Relaxed structures from a DFT study of the gas-phase reaction Si(CH3)2(N(CH3)2)2 + Si(OCH3)(OSiH3)3 → Si(CH3)2(OCH3)(N(CH3)2) + Si(OSiH3)3(N(CH3)2); second reactant: a molecular model of a methoxy group, surface modeled: silica

They can include metastable forms and fragments. Learned potentials proposed many of the starting structures.

The products' complex (7 C, 30 H, 2 N, 4 O and 5 Si atoms, singlet), relaxed in ωB97X-D3(BJ):
48
pbc="F F F"
C -0.466 -2.833 1.422
H -1.424 -2.488 1.854
H -0.225 -3.812 1.876
H -0.616 -2.983 0.345
N 0.583 -1.858 1.654
C 0.87 -1.637 3.061
H 1.715 -0.942 3.186
H 1.136 -2.58 3.577
H -0.002 -1.2 3.58
Si -1.771 0.932 -0.468
C -2.247 -0.581 -1.448
H -3.304 -0.848 -1.293
H -2.08 -0.455 -2.529
H -1.629 -1.425 -1.108
C -2.104 0.687 1.346
H -1.943 1.618 1.911
H -3.147 0.368 1.506
H -1.431 -0.08 1.757
N -2.553 2.31 -1.137
C -2.247 3.62 -0.595
H -3.058 4.007 0.053
H -2.087 4.357 -1.404
H -1.323 3.579 0.003
C -3.733 2.287 -1.974
H -3.623 2.977 -2.832
H -3.904 1.279 -2.378
H -4.645 2.59 -1.423
C 0.489 1.475 -1.783
H 0.311 2.519 -2.092
H 1.573 1.316 -1.677
H 0.118 0.811 -2.582
O -0.132 1.202 -0.541
Si 1.73 -1.437 0.48
O 3.078 -2.377 0.489
Si 4.629 -2.016 0.891
H 5.404 -3.282 0.883
H 5.225 -1.071 -0.088
H 4.691 -1.414 2.249
O 1.05 -1.635 -0.984
Si 1.675 -1.991 -2.459
H 0.649 -1.657 -3.477
H 2.901 -1.189 -2.713
H 2.005 -3.435 -2.554
O 2.297 0.063 0.736
Si 1.934 1.483 1.479
H 2.99 1.691 2.509
H 0.631 1.446 2.176
H 2.01 2.608 0.52
